Relaxed structures from a DFT study of the ligand transfer O* + TiF4 → O-TiF3* + F*, which hands F to a top In atom (originally bonded to 5 O) on bare bixbyite In2O3(111)

They can include metastable forms and reference structures, such as a clean host or a free molecule. Learned potentials proposed many of the starting structures, and made any amorphous part.

A slab (F4In48O72Ti), relaxed in r2SCAN+rVV10 with the first 40 atoms held:
125
Lattice="14.3236 0 0 -7.1618 12.4046 0 0 0 22.5" pbc="T T F"
O -0.072 6.263 6
O 1.769 9.211 6
O -1.705 9.331 6
O 3.417 6.011 6.369
O -3.668 6.436 6.37
O 0.243 12.359 6.369
O 10.505 0.03 6.508
O 8.788 2.981 6.468
O 1.933 3.287 6.508
O 5.347 3.3 6.468
O 7.343 6.12 6.468
O 9.039 9.083 6.508
In -0.003 8.268 6.784
In 6.966 1.944 6.857
In 9.152 5.06 6.857
In 5.36 5.396 6.857
In -1.804 5.543 6.966
In 3.259 8.071 6.965
In -1.463 11.191 6.966
In 10.611 2.016 7.104
In 3.6 2.203 7.105
In 1.517 5.307 7.093
In 7.267 8.181 7.105
In -3.327 8.433 7.094
In 1.802 11.065 7.093
In 0.326 2.225 7.333
In -5.4 11.005 7.333
In 5.066 11.575 7.333
O 1.904 0.682 7.372
O 12.775 1.308 7.37
O 6.798 10.41 7.373
O 5.116 0.781 7.595
O 11.085 4.04 7.595
O 5.277 7.579 7.595
O -0.346 4.232 7.854
O 3.665 9.989 7.854
O -3.326 10.585 7.854
O 1.596 7.308 8.069
O -1.633 7.364 8.07
O 0.03 10.133 8.069
O 8.796 5.153 8.949
O 7.217 2.184 8.963
O 5.455 5.055 8.957
O 10.522 1.81 9.229
O 3.473 2.376 9.235
O 7.488 8.206 9.234
O 1.939 4.863 9.361
O -3.911 8.298 9.375
O 1.967 11.643 9.369
O 0.309 1.982 9.462
O -5.588 11.137 9.472
O 5.277 11.677 9.471
In 10.53 3.983 9.748
In 2.047 0.825 9.816
In 5.356 1.29 9.765
In 12.582 1.357 9.835
In 5.601 7.127 9.756
In 6.85 10.218 9.835
In 0.004 4.125 9.968
In 7.162 4.137 9.972
In -3.575 10.333 9.973
In 3.568 10.336 9.985
In 1.737 6.912 10.119
In -2.048 7.42 10.119
In 0.292 10.464 10.117
In 8.724 1.149 10.187
In 3.79 4.283 10.187
In 8.969 6.977 10.189
O -0.298 6.257 10.458
O 1.849 9.006 10.505
O -1.569 9.536 10.481
O -1.932 3.396 10.576
O 5.174 9.033 10.583
O -3.242 12.375 10.598
O 10.828 5.867 10.697
O 3.799 6.455 10.713
O 6.827 0.06 10.764
O 5.506 3.125 10.971
O 8.871 3.227 10.977
O 7.104 6.075 10.989
O 1.615 0.907 11.862
O 12.73 0.955 11.884
O 7.141 10.53 11.882
O 0.353 4.019 12.086
O -3.798 10.125 12.117
O 3.47 10.68 12.11
O 9.102 0.713 12.312
O 9.218 7.508 12.344
O 3.24 4.224 12.361
O -1.92 7.511 12.449
In -0.323 6.017 12.6
O 1.538 6.958 12.567
In 2.062 9.103 12.645
In -1.789 9.58 12.62
O 0.295 10.25 12.658
In 10.73 6.059 12.831
In 3.704 6.256 12.845
In -3.872 12.248 12.817
In 7.163 0.119 12.882
In -1.511 2.954 12.862
In 5.351 9.598 12.858
In 11.073 0.195 12.999
In 1.809 2.722 12.981
In 8.633 9.476 13
In 8.991 2.897 13.082
In 5.181 3.22 13.073
In 7.359 6.331 13.091
In 7.158 12.399 13.163
O 7 2.195 13.41
O -1.929 4.967 13.438
O 3.803 8.239 13.438
O 3.69 1.807 13.536
O 8.984 4.987 13.47
O 5.533 5.297 13.468
O 10.917 2.26 13.592
O 6.918 8.315 13.583
O -1.855 11.629 13.594
O 0.085 1.996 13.948
O -5.453 11.345 13.942
O 5.398 11.45 13.945
F -2.212 9.467 14.807
F 0.139 12.145 15.079
Ti -1.39 11.085 15.396
F -0.35 10.05 16.392
F -2.481 11.944 16.44

A slab (F4In48O72Ti), relaxed in r2SCAN+rVV10 with the first 40 atoms held:
125
Lattice="14.3236 0 0 -7.1618 12.4046 0 0 0 22.5" pbc="T T F"
O -0.072 6.263 6
O 1.769 9.211 6
O -1.705 9.331 6
O 3.417 6.011 6.369
O -3.668 6.436 6.37
O 0.243 12.359 6.369
O 10.505 0.03 6.508
O 8.788 2.981 6.468
O 1.933 3.287 6.508
O 5.347 3.3 6.468
O 7.343 6.12 6.468
O 9.039 9.083 6.508
In -0.003 8.268 6.784
In 6.966 1.944 6.857
In 9.152 5.06 6.857
In 5.36 5.396 6.857
In -1.804 5.543 6.966
In 3.259 8.071 6.965
In -1.463 11.191 6.966
In 10.611 2.016 7.104
In 3.6 2.203 7.105
In 1.517 5.307 7.093
In 7.267 8.181 7.105
In -3.327 8.433 7.094
In 1.802 11.065 7.093
In 0.326 2.225 7.333
In -5.4 11.005 7.333
In 5.066 11.575 7.333
O 1.904 0.682 7.372
O 12.775 1.308 7.37
O 6.798 10.41 7.373
O 5.116 0.781 7.595
O 11.085 4.04 7.595
O 5.277 7.579 7.595
O -0.346 4.232 7.854
O 3.665 9.989 7.854
O -3.326 10.585 7.854
O 1.596 7.308 8.069
O -1.633 7.364 8.07
O 0.03 10.133 8.069
O 8.794 5.155 8.947
O 7.217 2.187 8.962
O 5.455 5.057 8.957
O 10.523 1.809 9.227
O 3.472 2.376 9.236
O 7.486 8.208 9.235
O 1.94 4.863 9.361
O -3.914 8.298 9.376
O 1.966 11.642 9.37
O 0.31 1.981 9.463
O -5.588 11.137 9.473
O 5.276 11.676 9.472
In 10.529 3.982 9.746
In 2.048 0.824 9.822
In 5.354 1.292 9.764
In 12.583 1.357 9.836
In 5.6 7.128 9.757
In 6.85 10.219 9.837
In 0.005 4.124 9.968
In 7.161 4.14 9.97
In -3.575 10.335 9.971
In 3.566 10.335 9.987
In 1.737 6.914 10.12
In -2.05 7.413 10.115
In 0.293 10.462 10.122
In 8.725 1.151 10.181
In 3.79 4.284 10.188
In 8.967 6.978 10.188
O -0.296 6.254 10.457
O 1.853 9.003 10.508
O -1.574 9.532 10.467
O -1.931 3.396 10.576
O 5.174 9.033 10.586
O -3.238 12.375 10.605
O 10.823 5.864 10.695
O 3.799 6.453 10.716
O 6.824 0.066 10.76
O 5.505 3.128 10.969
O 8.871 3.23 10.974
O 7.104 6.077 10.99
O 1.621 0.902 11.868
O 12.732 0.955 11.884
O 7.144 10.529 11.884
O 0.355 4.016 12.085
O -3.792 10.134 12.122
O 3.466 10.681 12.114
O 9.106 0.721 12.301
O 9.221 7.512 12.344
O 3.24 4.222 12.367
O -1.922 7.499 12.43
In -0.321 6.013 12.6
O 1.535 6.96 12.571
In -1.794 9.564 12.6
O 0.286 10.255 12.618
In 2.054 9.107 12.656
In 10.73 6.057 12.829
In 3.7 6.259 12.848
In -3.864 12.242 12.833
In 7.164 0.138 12.871
In -1.509 2.952 12.862
In 5.349 9.598 12.859
In 11.072 0.195 13
In 1.812 2.718 12.981
In 8.634 9.477 13.006
In 8.997 2.9 13.078
In 5.182 3.227 13.071
In 7.359 6.334 13.091
In 7.16 12.397 13.163
O 7.002 2.206 13.405
O -1.928 4.965 13.438
O 3.8 8.241 13.439
O 3.7 1.8 13.535
O 8.984 4.989 13.47
O 5.532 5.303 13.468
O 10.92 2.26 13.594
O 6.918 8.316 13.585
O -1.821 11.607 13.645
O 0.088 1.995 13.95
O -5.451 11.344 13.948
O 5.399 11.451 13.945
F -2.213 9.404 14.782
F 0.251 12.151 15.046
Ti -1.155 10.91 15.302
F 0.101 9.715 15.723
F -2.007 11.527 16.688

A slab (F4In48O72Ti), relaxed in r2SCAN+rVV10 with the first 40 atoms held:
125
Lattice="14.3236 0 0 -7.1618 12.4046 0 0 0 22.5" pbc="T T F"
O -0.072 6.263 6
O 1.769 9.211 6
O -1.705 9.331 6
O 3.417 6.011 6.369
O -3.668 6.436 6.37
O 0.243 12.359 6.369
O 10.505 0.03 6.508
O 8.788 2.981 6.468
O 1.933 3.287 6.508
O 5.347 3.3 6.468
O 7.343 6.12 6.468
O 9.039 9.083 6.508
In -0.003 8.268 6.784
In 6.966 1.944 6.857
In 9.152 5.06 6.857
In 5.36 5.396 6.857
In -1.804 5.543 6.966
In 3.259 8.071 6.965
In -1.463 11.191 6.966
In 10.611 2.016 7.104
In 3.6 2.203 7.105
In 1.517 5.307 7.093
In 7.267 8.181 7.105
In -3.327 8.433 7.094
In 1.802 11.065 7.093
In 0.326 2.225 7.333
In -5.4 11.005 7.333
In 5.066 11.575 7.333
O 1.904 0.682 7.372
O 12.775 1.308 7.37
O 6.798 10.41 7.373
O 5.116 0.781 7.595
O 11.085 4.04 7.595
O 5.277 7.579 7.595
O -0.346 4.232 7.854
O 3.665 9.989 7.854
O -3.326 10.585 7.854
O 1.596 7.308 8.069
O -1.633 7.364 8.07
O 0.03 10.133 8.069
O 7.223 2.198 8.964
O 5.46 5.052 8.958
O 8.81 5.14 8.97
O 10.506 1.827 9.242
O 3.467 2.381 9.233
O 7.488 8.194 9.235
O 1.935 4.867 9.362
O -3.914 8.292 9.367
O 1.98 11.646 9.372
O 0.308 1.986 9.464
O -5.598 11.136 9.466
O 5.279 11.679 9.465
In 5.598 7.122 9.749
In 2.043 0.822 9.829
In 5.344 1.285 9.755
In 12.579 1.361 9.823
In 10.524 3.994 9.784
In 6.85 10.215 9.832
In 0.003 4.132 9.967
In 7.158 4.124 9.987
In -3.588 10.332 9.975
In 3.579 10.337 9.973
In 1.739 6.908 10.116
In -2.04 7.445 10.113
In 0.308 10.453 10.115
In 8.714 1.145 10.202
In 3.79 4.28 10.188
In 8.971 6.973 10.19
O -0.308 6.276 10.477
O 1.877 8.994 10.48
O -1.573 9.54 10.475
O -1.931 3.403 10.568
O 5.179 9.026 10.575
O -3.254 12.37 10.584
O 6.827 0.059 10.705
O 10.844 5.901 10.744
O 3.802 6.451 10.711
O 5.497 3.116 10.978
O 8.856 3.225 11.045
O 7.096 6.06 10.996
O 1.625 0.901 11.875
O 12.727 0.955 11.866
O 7.126 10.54 11.878
O 0.356 4.028 12.079
O -3.85 10.059 12.095
O 3.492 10.684 12.093
O 9.14 7.465 12.346
O 9.035 0.652 12.365
O 3.234 4.228 12.358
In -0.308 6.023 12.613
O 1.55 6.959 12.571
O -1.857 7.608 12.557
In 2.09 9.099 12.615
In -1.769 9.677 12.613
O 0.355 10.26 12.572
In 7.03 0.056 12.835
In -1.526 2.967 12.837
In 3.698 6.251 12.842
In -3.528 6.233 12.879
In 5.345 9.624 12.856
In -3.85 12.238 12.856
In 11.071 0.196 12.983
In 1.794 2.721 12.987
In 8.614 9.487 13.002
In 8.925 2.753 13.139
In 5.146 3.2 13.08
In 7.288 6.395 13.078
In 14.319 0.005 13.16
O 6.92 2.105 13.414
O -1.94 4.984 13.4
O 3.816 8.236 13.431
O -1.903 11.58 13.445
O 10.909 2.257 13.548
O 5.537 5.286 13.46
O 3.648 1.828 13.58
O 8.997 4.945 13.59
O 6.896 8.356 13.606
O 0.056 2.01 13.937
O -5.466 11.349 13.947
O 5.391 11.468 13.95
F 10.255 6.601 14.993
F 8.744 3.25 15.43
Ti 9.243 5.034 15.498
F 7.773 5.855 16.018
F 10.443 4.722 16.749

A slab (F4In48O72Ti), relaxed in r2SCAN+rVV10 with the first 40 atoms held:
125
Lattice="14.3236 0 0 -7.1618 12.4046 0 0 0 22.5" pbc="T T F"
O -0.072 6.263 6
O 1.769 9.211 6
O -1.705 9.331 6
O 3.417 6.011 6.369
O -3.668 6.436 6.37
O 0.243 12.359 6.369
O 10.505 0.03 6.508
O 8.788 2.981 6.468
O 1.933 3.287 6.508
O 5.347 3.3 6.468
O 7.343 6.12 6.468
O 9.039 9.083 6.508
In -0.003 8.268 6.784
In 6.966 1.944 6.857
In 9.152 5.06 6.857
In 5.36 5.396 6.857
In -1.804 5.543 6.966
In 3.259 8.071 6.965
In -1.463 11.191 6.966
In 10.611 2.016 7.104
In 3.6 2.203 7.105
In 1.517 5.307 7.093
In 7.267 8.181 7.105
In -3.327 8.433 7.094
In 1.802 11.065 7.093
In 0.326 2.225 7.333
In -5.4 11.005 7.333
In 5.066 11.575 7.333
O 1.904 0.682 7.372
O 12.775 1.308 7.37
O 6.798 10.41 7.373
O 5.116 0.781 7.595
O 11.085 4.04 7.595
O 5.277 7.579 7.595
O -0.346 4.232 7.854
O 3.665 9.989 7.854
O -3.326 10.585 7.854
O 1.596 7.308 8.069
O -1.633 7.364 8.07
O 0.03 10.133 8.069
O 7.246 2.18 8.942
O 5.456 5.058 8.954
O 8.811 5.162 8.953
O 10.529 1.815 9.227
O 3.494 2.365 9.226
O 7.475 8.206 9.24
O 1.922 4.856 9.357
O -3.924 8.303 9.372
O 1.986 11.637 9.358
O 0.309 1.99 9.482
O -5.594 11.181 9.491
O 5.281 11.68 9.474
In 5.379 1.269 9.751
In 12.582 1.361 9.831
In 10.527 3.996 9.755
In 5.559 7.11 9.797
In 6.853 10.217 9.836
In 2.048 0.879 9.888
In 7.181 4.137 9.946
In -0.021 4.155 9.966
In -3.59 10.336 9.964
In 3.581 10.337 9.98
In 1.743 6.895 10.132
In -2.062 7.446 10.119
In 0.314 10.431 10.101
In 8.734 1.143 10.163
In 3.8 4.26 10.158
In 8.953 6.987 10.197
O -0.338 6.29 10.473
O 1.887 8.998 10.47
O -1.578 9.545 10.491
O -1.948 3.399 10.574
O 5.175 9.027 10.589
O -3.252 12.376 10.593
O 6.854 0.032 10.716
O 10.827 5.893 10.72
O 3.778 6.378 10.803
O 5.589 3.087 10.932
O 8.872 3.217 10.983
O 7.095 6.067 10.986
O 12.762 0.979 11.888
O 7.13 10.565 11.88
O 1.776 1.119 12
O 0.277 4.091 12.073
O -3.826 10.091 12.106
O 3.49 10.67 12.119
O 3.349 3.935 12.236
O 9.132 0.7 12.286
O 9.177 7.506 12.355
O 1.495 6.972 12.487
In -0.369 6.07 12.633
O -1.94 7.604 12.592
In 2.114 9.055 12.611
In -1.77 9.676 12.625
O 0.346 10.212 12.587
In -1.557 2.992 12.85
In -3.875 12.223 12.765
In 0.09 12.369 12.827
In 10.676 6.075 12.851
In 5.331 9.578 12.876
In 11.1 0.193 12.996
In 5.278 3.27 13.007
In 3.502 6.08 13.008
In 8.6 9.491 12.988
In 8.96 2.865 13.088
In 7.3 6.339 13.09
In 0.015 0.053 13.178
In 1.707 3.002 13.155
O 6.966 2.074 13.437
O -1.984 4.999 13.44
O 3.801 8.155 13.422
O -1.893 11.689 13.429
O 8.92 4.966 13.455
O 5.484 5.301 13.467
O 10.9 2.256 13.587
O 6.909 8.331 13.597
O 4.165 1.609 13.9
O -5.457 11.376 13.911
O 5.421 11.46 13.944
O 0.041 2.056 13.977
F 2.19 4.849 14.31
Ti 5.357 0.749 15.028
F -0.047 12.356 15.053
F 5.751 2.121 16.076
F -2.798 12.15 16.066

A slab (F4In48O72Ti), relaxed in r2SCAN+rVV10 with the first 40 atoms held:
125
Lattice="14.3236 0 0 -7.1618 12.4046 0 0 0 22.5" pbc="T T F"
O -0.072 6.263 6
O 1.769 9.211 6
O -1.705 9.331 6
O 3.417 6.011 6.369
O -3.668 6.436 6.37
O 0.243 12.359 6.369
O 10.505 0.03 6.508
O 8.788 2.981 6.468
O 1.933 3.287 6.508
O 5.347 3.3 6.468
O 7.343 6.12 6.468
O 9.039 9.083 6.508
In -0.003 8.268 6.784
In 6.966 1.944 6.857
In 9.152 5.06 6.857
In 5.36 5.396 6.857
In -1.804 5.543 6.966
In 3.259 8.071 6.965
In -1.463 11.191 6.966
In 10.611 2.016 7.104
In 3.6 2.203 7.105
In 1.517 5.307 7.093
In 7.267 8.181 7.105
In -3.327 8.433 7.094
In 1.802 11.065 7.093
In 0.326 2.225 7.333
In -5.4 11.005 7.333
In 5.066 11.575 7.333
O 1.904 0.682 7.372
O 12.775 1.308 7.37
O 6.798 10.41 7.373
O 5.116 0.781 7.595
O 11.085 4.04 7.595
O 5.277 7.579 7.595
O -0.346 4.232 7.854
O 3.665 9.989 7.854
O -3.326 10.585 7.854
O 1.596 7.308 8.069
O -1.633 7.364 8.07
O 0.03 10.133 8.069
O 7.248 2.185 8.94
O 5.457 5.054 8.957
O 8.813 5.158 8.954
O 10.525 1.812 9.232
O 3.495 2.371 9.227
O 7.474 8.207 9.242
O 1.926 4.86 9.352
O -3.924 8.297 9.365
O 1.982 11.643 9.367
O 0.313 1.988 9.482
O -5.598 11.176 9.487
O 5.28 11.679 9.471
In 5.369 1.276 9.737
In 12.583 1.36 9.828
In 10.532 3.992 9.753
In 5.562 7.114 9.796
In 6.851 10.22 9.839
In 2.05 0.87 9.89
In 7.183 4.134 9.945
In -0.01 4.15 9.968
In -3.593 10.332 9.961
In 3.578 10.336 9.977
In 1.742 6.901 10.132
In -2.06 7.442 10.117
In 0.309 10.445 10.11
In 8.727 1.141 10.185
In 3.804 4.269 10.153
In 8.955 6.985 10.192
O -0.334 6.285 10.473
O 1.877 9.003 10.475
O -1.578 9.539 10.48
O -1.94 3.4 10.574
O 5.176 9.032 10.592
O -3.249 12.373 10.589
O 6.837 0.051 10.7
O 10.828 5.889 10.717
O 3.775 6.398 10.793
O 5.606 3.071 10.954
O 8.878 3.213 10.984
O 7.098 6.065 10.982
O 12.745 0.971 11.883
O 7.126 10.575 11.886
O 1.777 1.074 11.994
O 0.303 4.083 12.078
O -3.861 10.069 12.085
O 3.486 10.685 12.105
O 3.371 3.963 12.214
O 9.042 0.693 12.351
O 9.171 7.496 12.357
O 1.491 6.978 12.501
In -0.365 6.06 12.629
O -1.94 7.596 12.583
In 2.092 9.083 12.615
In -1.772 9.669 12.61
O 0.346 10.261 12.6
In 7.065 0.066 12.823
In -1.545 2.982 12.845
In 10.68 6.071 12.846
In -3.868 12.183 12.782
In 5.321 9.588 12.875
In 11.07 0.195 12.984
In 5.291 3.313 13.025
In 3.499 6.1 13
In 8.591 9.489 12.987
In 8.958 2.872 13.084
In 1.742 2.968 13.146
In 7.31 6.352 13.083
In 0.007 0.046 13.177
O -1.98 4.989 13.435
O 3.782 8.179 13.423
O -1.921 11.633 13.385
O 6.959 2.125 13.488
O 8.923 4.968 13.462
O 5.487 5.342 13.456
O 10.895 2.254 13.572
O 6.902 8.34 13.599
O -5.457 11.369 13.943
O 5.401 11.468 13.945
O 3.745 1.817 13.978
O 0.045 2.044 13.962
F 2.27 4.804 14.334
Ti 4.053 1.87 15.736
F 5.154 3.263 15.847
F 4.829 0.394 16.3
F 2.534 2.165 16.562
